Relaxed structures: amorphous Al45Si39B16 oxynitride with 44% N

A learned potential made each cell by melting and quenching, and DFT then relaxed it at 0 K.

A cell of the glass, with its volume free (Al18B7N25O32Si16), relaxed in r2SCAN+rVV10:
98
Lattice="10.3108 0 0 0 10.3108 0 0 0 10.3108" pbc="T T T"
O 2.004 4.496 0.103
Al 1.979 2.707 0.265
O 2.095 9.169 0.256
Al 5.888 6.406 0.357
O 8.367 1.455 0.451
B 1.044 10.034 0.551
N 4.975 7.949 0.924
O 0.325 2.688 0.961
Al 7.289 2.679 1.034
N 10.094 7.68 1.052
O 7.446 9.244 1.114
Si 5.847 9.411 1.095
O 2.915 1.727 1.261
N 2.646 6.805 1.389
Si 2.119 5.206 1.626
Si 7.866 5.486 1.633
O 8.443 3.922 1.776
N 6.199 5.427 1.886
Al 1.452 8.216 1.912
O 0.849 10.117 1.896
O 6.367 2.03 2.333
O 0.655 5.094 2.316
Al 10.109 3.581 2.414
B 9.687 7.378 2.386
O 3.068 4.183 2.465
Al 4.02 7.481 2.515
O 5.258 9.989 2.493
Al 2.791 2.454 2.823
N 8.583 6.524 2.754
O 2.918 8.757 3.102
Si 5.481 1.076 3.255
N 0.25 8.036 3.417
O 1.001 2.522 3.52
Al 0.227 9.927 3.478
Al 5.688 5.342 3.666
O 8.931 0.184 3.85
N 4.098 1.8 3.925
N 4.448 6.58 3.989
Si 8.252 6.72 4.432
B 2.813 9.346 4.387
O 5.82 3.697 4.508
N 9.166 3.732 4.489
O 7.664 8.254 4.524
O 6.387 0.451 4.631
N 1.698 10.237 4.564
Si 7.811 9.82 4.769
Si 0.234 2.748 4.972
Si 4.497 2.901 5.143
N 7.031 5.697 5.068
B 9.938 4.867 5.194
Al 0.648 7.476 5.158
Al 7.47 3.817 5.297
N 9.638 6.232 5.313
O 3.374 4.012 5.458
Si 3.895 7.162 5.454
N 3.613 8.866 5.511
N 0.775 4.163 5.756
N 2.204 6.589 5.846
N 10.3 1.387 5.962
Si 1.09 0.009 6.127
Si 2.227 4.879 6.164
O 7.591 2.282 6.26
O 0.481 8.8 6.401
Al 6.127 0.937 6.464
O 4.982 2.236 6.485
N 8.022 10.105 6.487
Si 6.611 6.209 6.727
Si 8.822 1.31 6.806
N 4.87 6.492 6.77
N 7.359 7.505 7.322
Al 3.638 9.461 7.289
N 2.179 0.379 7.418
O 7.287 4.862 7.563
N 5.238 10.185 7.665
O 2.253 5.021 7.802
Al 1.777 6.886 7.801
Si 7.929 8.894 7.803
B 1.819 1.464 8.132
B 4.448 6.78 8.12
O 9.039 1.422 8.336
N 3.342 7.786 8.382
N 1.364 2.487 8.848
Al 0.874 4.604 8.95
N 0.369 6.413 8.851
O 7.231 9.957 8.93
B 5.837 10.207 8.912
O 9.439 3.929 9.101
Si 7.898 4.593 9.103
O 9.046 8.591 9.076
O 5.035 6.158 9.185
Al 9.808 2.07 9.774
O 6.905 3.598 9.887
Si 9.536 7.149 9.85
O 0.105 0.227 10.028
O 5.296 0.045 10.166
N 8.026 6.052 10.203
Al 3.309 7.901 10.259
Al 8.55 10.048 10.285

A cell of the glass, with its volume free (Al19B6N25O32Si16), relaxed in r2SCAN+rVV10:
98
Lattice="10.3955 0 0 0 10.3955 0 0 0 10.3955" pbc="T T T"
O 0.203 6.992 0.17
O 9.195 9.188 0.216
B 1.936 9.614 0.373
N 5.835 1.624 0.627
Si 1.661 1.763 0.708
O 4.681 4.006 0.731
N 5.536 6.581 0.696
Al 3.629 7.146 0.651
B 8.242 4.466 0.921
N 1.068 0.205 1.019
Al 6.184 10.336 1.221
N 2.49 8.494 1.285
Si 4.709 2.529 1.411
N 0.679 2.943 1.384
O 3.182 1.777 1.49
Al 0.808 7.604 1.678
O 4.667 9.553 1.749
O 8.903 5.017 1.904
Al 9.683 10.008 1.87
Al 0.262 4.578 2.041
O 7.748 0.064 2.161
B 5.234 6.299 2.164
B 3.432 9.285 2.159
O 1.273 5.973 2.381
N 3.836 6.339 2.353
N 10.201 8.524 2.785
Si 0.378 2.319 2.954
O 9.71 1.105 3.084
O 4.747 2.419 3.113
O 6.095 6.14 3.214
Al 7.903 1.314 3.415
Si 2.597 6.084 3.4
O 3.024 9.81 3.441
Al 3.36 1.302 3.553
O 1.831 2.14 3.725
N 7.391 3.017 3.704
N 10.302 3.777 3.719
Al 8.53 4.333 3.834
Al 0.419 8.509 4.446
O 2.547 4.825 4.473
O 7.439 7.92 4.488
N 5.045 8.483 4.538
O 6.732 0.735 4.636
O 8.469 5.826 4.64
Si 5.966 7.051 4.589
N 2.239 7.351 4.556
Al 5.873 2.525 4.651
Si 3.378 8.665 4.829
B 8.56 7.136 4.888
Al 1.263 3.525 4.97
O 0.675 10.071 5.13
O 4.115 1.205 5.182
Al 6.475 9.558 5.323
N 9.634 7.731 5.659
O 5.408 3.708 5.897
O 0.93 2.198 6.02
Al 2.242 5.928 5.981
N 5.586 6.456 6.158
Si 0.329 0.754 6.262
O 0.84 4.693 6.273
N 2.986 9.26 6.362
Si 3.993 0.254 6.518
N 9.1 0.526 6.726
O 7.301 8.658 6.802
O 5.422 9.938 6.79
Si 5.185 4.943 6.917
Al 8.958 9.086 6.93
O 3.449 5.085 7.149
Al 10.146 6.749 7.202
Al 5.68 8.094 7.241
N 1.68 6.861 7.51
O 1.143 0.235 7.624
Si 0.023 4.144 7.741
O 3.606 1.182 7.776
N 9.203 5.287 7.776
Al 1.654 8.735 7.876
Si 8.644 1.568 8.022
O 7.258 2.436 7.983
O 9.888 2.669 8.102
N 10.017 8.321 8.236
Si 2.403 5.604 8.467
N 5.804 4.92 8.552
Si 2.332 0.732 8.653
O 1.294 4.451 8.744
Al 7.713 5.188 8.842
O 5.33 7.739 8.864
N 2.415 9.6 9.422
N 8.353 0.861 9.571
O 2.036 2.014 9.558
N 7.941 6.893 9.651
Si 9.42 7.756 9.741
Al 7.023 2.218 9.764
N 3.341 5.889 9.787
Si 4.906 5.196 9.991
Si 6.494 7.698 10.022
B 8.086 9.97 10.067
N 7.727 3.908 10.277
N 6.818 9.326 10.282

A cell of the glass, with its volume free (Al18B7N25O32Si16), relaxed in r2SCAN+rVV10:
98
Lattice="10.2855 0 0 0 10.2855 0 0 0 10.2855" pbc="T T T"
N 3.392 7.671 0.049
N 6.097 5.368 0.078
O 8.636 6.684 0.117
N 9.642 3.731 0.34
O 4.83 2.829 0.451
Si 1.047 4.278 0.459
N 6.214 8.369 0.486
Al 6.348 1.977 0.701
Al 6.959 6.75 0.751
Si 9.588 0.517 1.039
N 8.582 9.48 1.076
Si 1.869 9.286 1.22
Si 6.959 9.398 1.531
O 7.188 3.333 1.56
O 2.984 5.591 1.609
O 3.183 10.245 1.631
Al 5.971 4.648 1.723
Si 3.375 7.183 1.698
Si 8.811 3.293 1.817
N 0.71 0.095 1.853
N 6.3 0.63 1.961
O 9.053 1.718 1.977
O 1.159 4.277 2.088
O 2.044 8.005 2.283
O 6.861 6.07 2.459
B 2.177 5.035 2.573
O 4.517 7.427 2.751
O 4.871 4.299 2.993
O 7.122 8.585 3.073
B 0.597 0.074 3.244
Si 3.246 0.496 3.186
O 9.052 4.005 3.233
Si 5.931 0.643 3.629
N 3.113 2.217 3.609
Al 6.008 7.184 3.567
O 2.284 5.295 3.87
O 9.8 10.002 3.993
N 4.531 10.053 3.998
N 1.734 0.232 4.143
Si 4.455 3.212 4.059
O 5.774 2.198 4.212
Al 8.289 9.165 4.262
O 7.282 0.351 4.622
Si 1.902 1.897 4.812
Si 9.367 4.044 4.828
Al 1.378 6.144 5.031
N 0.44 2.877 5.177
Al 4.103 8.676 5.224
N 9.875 5.661 5.266
N 5.58 7.531 5.31
Al 0.761 9.167 5.381
N 2.123 7.873 5.51
N 9.197 8.132 5.523
N 4.157 3.835 5.632
N 8.051 3.452 5.811
B 8.932 6.677 5.788
Al 7.276 1.683 5.888
B 3.392 4.857 6.038
O 2.48 1.695 6.275
B 0.366 2.754 6.565
N 2.534 5.714 6.555
N 7.762 6.27 6.575
O 4.05 9.585 6.719
B 2.318 7.133 6.79
Si 6.396 7.43 6.814
N 5.708 1.3 6.944
O 0.34 9.941 6.882
Al 8.853 9.32 7.033
Al 4.91 2.956 7.127
Si 7.564 4.589 7.051
O 8.289 0.827 7.169
O 7.087 8.927 7.225
B 4.862 0.113 7.359
N 6.028 4.292 7.7
N 0.41 2.628 7.869
Al 2.105 1.741 7.98
O 1.983 7.627 8.008
N 5.433 7.028 8.179
Al 6.862 0.494 8.252
O 8.628 4.309 8.34
O 3.663 2.568 8.354
O 9.34 8.784 8.609
Al 0.656 9.772 8.687
O 5.233 10.034 8.722
Si 5.405 5.446 8.848
O 2.133 0.331 8.907
Al 9.199 2.478 9.055
O 3.859 4.91 9.184
O 7.384 1.683 9.538
Al 4.96 8.327 9.455
Al 9.376 5.316 9.592
Si 1.878 7.188 9.601
O 9.917 0.935 9.772
Si 3.685 3.412 9.767
N 0.935 5.726 9.819
N 0.934 8.553 10.22
O 2.164 3.194 10.28
Al 9.354 8.274 10.258

A cell of the glass, with its volume free (Al19B6N25O32Si16), relaxed in r2SCAN+rVV10:
98
Lattice="10.2612 0 0 0 10.2612 0 0 0 10.2612" pbc="T T T"
Si 4.196 1.196 0.14
N 0.258 3.444 0.336
N 1.759 9.426 0.319
O 7.738 3.773 0.865
Al 2.226 7.777 0.914
N 2.725 1.443 1.001
N 5.529 1.943 0.987
O 0.906 6.498 1.137
N 7.954 9.82 1.066
B 1.836 0.244 1.175
O 3.695 6.648 1.309
O 6.96 6.34 1.647
Al 6.492 0.453 1.758
Si 10.187 3.239 2.139
O 5.211 9.582 2.18
O 9.43 1.757 2.344
Al 7.7 4.713 2.302
B 8.337 9.256 2.367
N 1.229 0.37 2.504
B 10.072 0.58 2.695
Si 5.302 2.658 2.703
N 9.509 4.719 2.747
O 2.452 8.348 2.712
Si 2.516 1.796 2.801
Al 0.565 6.028 2.854
N 1.346 3.037 2.978
Al 3.553 6.95 3.043
N 3.763 2.97 3.144
N 6.229 3.963 3.149
Si 6.717 7.029 3.148
O 7.524 8.397 3.089
N 9.375 9.705 3.193
O 2.255 5.771 3.447
B 2.093 9.633 3.424
N 3.18 0.413 3.647
N 6.009 1.266 3.557
Si 4.791 10.207 3.623
N 5.175 7.277 3.798
Al 2.513 4.061 3.927
N 7.387 5.881 4.229
O 10.022 6.832 4.294
Si 6.037 4.852 4.603
Al 9.94 8.602 4.55
O 1.372 9.21 4.648
Al 9.062 5.269 4.82
O 4.503 5.216 5.12
B 5.372 7.983 5.082
N 4.961 9.351 5.099
Al 6.545 2.029 5.195
O 9.662 3.673 5.229
O 2.297 4.106 5.659
O 6.493 3.807 5.796
O 0.52 1.334 6.129
N 8.038 1.856 6.239
O 6.007 7.423 6.192
O 9.668 9.162 6.247
Al 1.306 10.069 6.2
Si 9.668 2.448 6.296
Si 3.365 5.081 6.327
Si 4.389 10.259 6.446
O 2.875 0.362 6.647
N 5.285 1.443 6.572
O 8.521 5.342 6.741
O 2.67 6.536 6.733
Al 7.76 3.685 7.222
Al 6.927 1.222 7.568
O 4.088 4.435 7.613
Si 6.399 8.183 7.613
O 4.658 9.027 7.597
Si 8.76 9.173 7.629
N 7.16 9.707 7.601
O 8.224 7.584 7.652
O 1.458 8.817 7.703
Al 4.793 2.844 7.755
N 9.498 3.178 7.897
Si 1.852 7.207 7.992
Si 9.039 6.171 8.062
N 6.53 2.862 8.447
N 0.447 6.302 8.505
O 0.975 1.495 9.128
O 3.762 2.189 9.13
N 5.862 7.558 9.145
Si 4.404 8.465 9.146
N 9.433 9.569 9.118
Al 0.945 9.912 9.09
Si 9.797 2.436 9.342
N 3.051 7.331 9.287
O 8.181 5.722 9.352
O 8.623 1.422 9.907
O 2.461 4.54 9.946
O 4.471 9.93 9.915
Al 2.086 2.75 9.986
O 5.427 4.914 10.128
Al 0.755 5.244 10.085
Al 3.822 5.672 10.069
Al 6.691 6.223 10.137
B 8.664 0.04 10.155
Al 6.405 3.331 10.192

A cell of the glass, with its volume free (Al19B7N26O32Si16), relaxed in r2SCAN+rVV10:
100
Lattice="10.3108 0 0 0 10.3108 0 0 0 10.3108" pbc="T T T"
Al 8.055 3.703 0.005
O 0.944 1.056 0.118
Si 5.149 5.003 0.133
Al 9.979 6.416 0.141
O 1.754 8.811 0.13
O 7.06 8.478 0.282
Al 7.88 1.088 0.406
N 1.208 3.54 0.534
N 9.094 10.071 0.455
O 3.626 4.643 0.644
N 6.412 3.959 0.765
N 6.132 0.592 0.924
Si 5.643 9.228 0.896
O 1.294 6.148 0.999
O 5.496 6.363 0.966
Si 4.674 1.449 1.088
Si 8.421 8.793 1.212
Si 0.357 2.232 1.282
N 8.841 2.504 1.382
Si 2.197 4.773 1.41
N 9.422 7.459 1.456
Al 1.829 7.787 1.635
O 3.498 0.522 1.67
B 6.027 3.452 2.024
O 4.868 2.701 2.098
O 3.312 7.073 2.144
Si 4.871 6.963 2.368
Al 1.979 0.398 2.475
N 5.5 8.559 2.516
N 1.01 1.891 2.806
N 7.951 8.912 2.85
N 1.494 9.057 2.875
Si 8.48 2.995 3.034
N 2.317 4.585 3.072
Si 8.805 7.369 3.057
O 7.644 6.27 3.163
N 6.737 3.475 3.345
B 6.627 8.978 3.405
O 9.622 4.021 3.481
Al 1.003 3.56 3.733
O 5.083 5.863 3.664
O 8.544 1.707 4.008
B 5.718 2.699 4.245
Al 3.65 4.824 4.341
N 10.021 7.382 4.275
Si 0.757 8.774 4.331
Al 6.797 5.394 4.383
O 10.065 10.02 4.58
N 4.4 3.068 4.701
N 6.5 9.414 4.794
Si 9.355 0.953 5.151
N 6.104 1.597 5.158
B 6.921 0.384 5.263
O 1.334 3.992 5.555
N 8.358 5.62 5.628
O 1.722 8.908 5.633
Si 4.284 1.644 5.794
Si 9.541 6.766 5.803
N 3.005 5.76 5.92
O 2.573 1.469 5.986
B 1.648 5.365 5.992
N 6.289 4.625 6.111
N 8.064 0.519 6.233
O 10.249 1.791 6.208
O 4.307 10.209 6.234
B 7.762 4.609 6.336
Al 5.546 8.864 6.271
Al 6.381 2.876 6.579
N 0.595 6.159 6.593
Al 2.556 10.027 6.607
O 9.032 8.101 6.656
Al 1.385 2.682 6.782
B 3.489 6.881 6.795
N 4.883 7.288 6.76
O 8.089 3.315 6.922
Si 8.422 9.451 7.234
O 4.921 2.221 7.31
Al 5.776 5.81 7.495
O 6.839 9.178 7.704
Al 9.04 1.938 7.754
N 2.658 7.511 7.865
Si 1.171 6.724 8.085
O 2.515 2.776 8.181
O 9.548 10.258 8.175
O 0.16 2.927 8.276
O 2.349 10.282 8.395
O 6.942 6.564 8.532
Al 4.163 3.195 8.601
N 5.012 4.733 8.775
O 1.458 5.264 8.818
Al 6.243 8.035 9.018
O 0.09 7.546 9.053
O 7.987 2.149 9.243
Al 3.062 8.708 9.22
Al 2.339 1.488 9.41
Si 0.439 4.134 9.395
Al 0.213 9.638 9.742
N 9.3 4.87 9.803
N 4.73 8.78 9.847
O 4.002 1.953 9.949

A cell of the glass, with its volume free (Al18B7N25O32Si16), relaxed in r2SCAN+rVV10:
98
Lattice="10.2859 0 0 0 10.2859 0 0 0 10.2859" pbc="T T T"
O 8.587 0.496 0.124
N 2.182 7.016 0.164
N 3.652 9.699 0.154
Si 0.489 6.924 0.311
O 4.075 2.247 0.423
Al 3.209 3.761 0.512
Si 5.283 8.898 0.658
O 7.15 8.756 0.829
O 6.559 2.338 0.875
O 1.617 2.906 0.996
N 10.08 8.278 1.026
Al 7.013 0.595 1.158
N 6.127 5.043 1.244
N 0.233 5.358 1.165
Al 2.829 8.389 1.203
Al 3.706 0.751 1.472
Al 8.659 5.229 1.46
Si 8.483 8.121 1.631
N 4.556 7.756 1.838
Si 6.526 3.556 1.936
N 5.405 10.246 1.909
O 8.243 3.563 2.161
N 3.405 4.665 2.174
Al 4.81 5.99 2.329
O 8.132 6.676 2.255
N 2.212 9.902 2.252
Al 0.278 9.648 2.394
Al 1.601 5.259 2.505
N 10.209 1.259 2.615
Al 1.416 2.248 2.606
O 8.802 9.155 2.858
O 7.588 1.049 3.049
O 3.186 2.066 2.972
Si 8.865 2.107 3.118
O 1.697 6.887 3.07
Al 4.969 9.011 3.243
N 5.714 3.373 3.406
Si 3.969 3.502 3.42
O 0.894 3.838 3.474
B 2.384 9.547 3.653
O 5.003 6.237 4.133
Al 7.775 9.799 4.095
O 6.426 8.63 4.192
N 1.089 8.95 4.216
O 3.6 9.484 4.239
B 1.743 7.494 4.314
N 8.775 2.989 4.561
Al 6.97 3.529 4.815
Si 10.213 3.84 4.844
O 3.37 4.065 4.787
Al 6.324 6.997 5.081
O 7.232 5.28 5.219
O 9.883 5.402 5.176
O 0.587 1.012 5.391
N 2.473 7.017 5.395
Al 3.781 5.661 5.51
N 8.777 9.608 5.597
Si 0.205 9.683 5.58
O 8.144 7.31 5.921
O 0.837 3.261 6.062
Si 8.575 5.737 6.075
B 1.113 1.941 6.222
O 6.42 2.787 6.258
O 5.434 7.459 6.528
B 8.201 8.649 6.513
O 4.788 4.871 6.773
Al 2.377 7.946 6.97
N 0.819 9.08 7.015
N 2.005 1.493 7.275
Si 5.456 3.535 7.291
B 3.207 1.981 7.614
N 8.712 5.126 7.642
N 7.475 8.727 7.732
O 2.859 6.497 7.854
O 8.774 0.963 7.978
N 4.386 2.391 8.01
Si 6.058 7.747 7.997
N 3.081 9.348 8.022
Si 1.616 10.186 8.026
O 6.373 6.334 8.71
N 6.453 3.661 8.822
Si 8.23 3.906 8.829
Al 7.616 10.204 8.752
B 9.002 5.89 8.881
O 10.068 6.695 9.087
B 3.926 9.213 9.12
N 5.13 8.424 9.234
O 0.771 0.5 9.331
Si 9.604 1.268 9.334
Si 2.904 5.954 9.318
N 9.546 2.97 9.443
O 2.078 4.497 9.494
O 6.225 0.561 9.558
Al 5.477 2.128 9.612
O 4.325 5.155 9.793
Si 6.116 5.192 9.797
N 8.225 5.245 9.952
Al 0.579 3.913 10.284
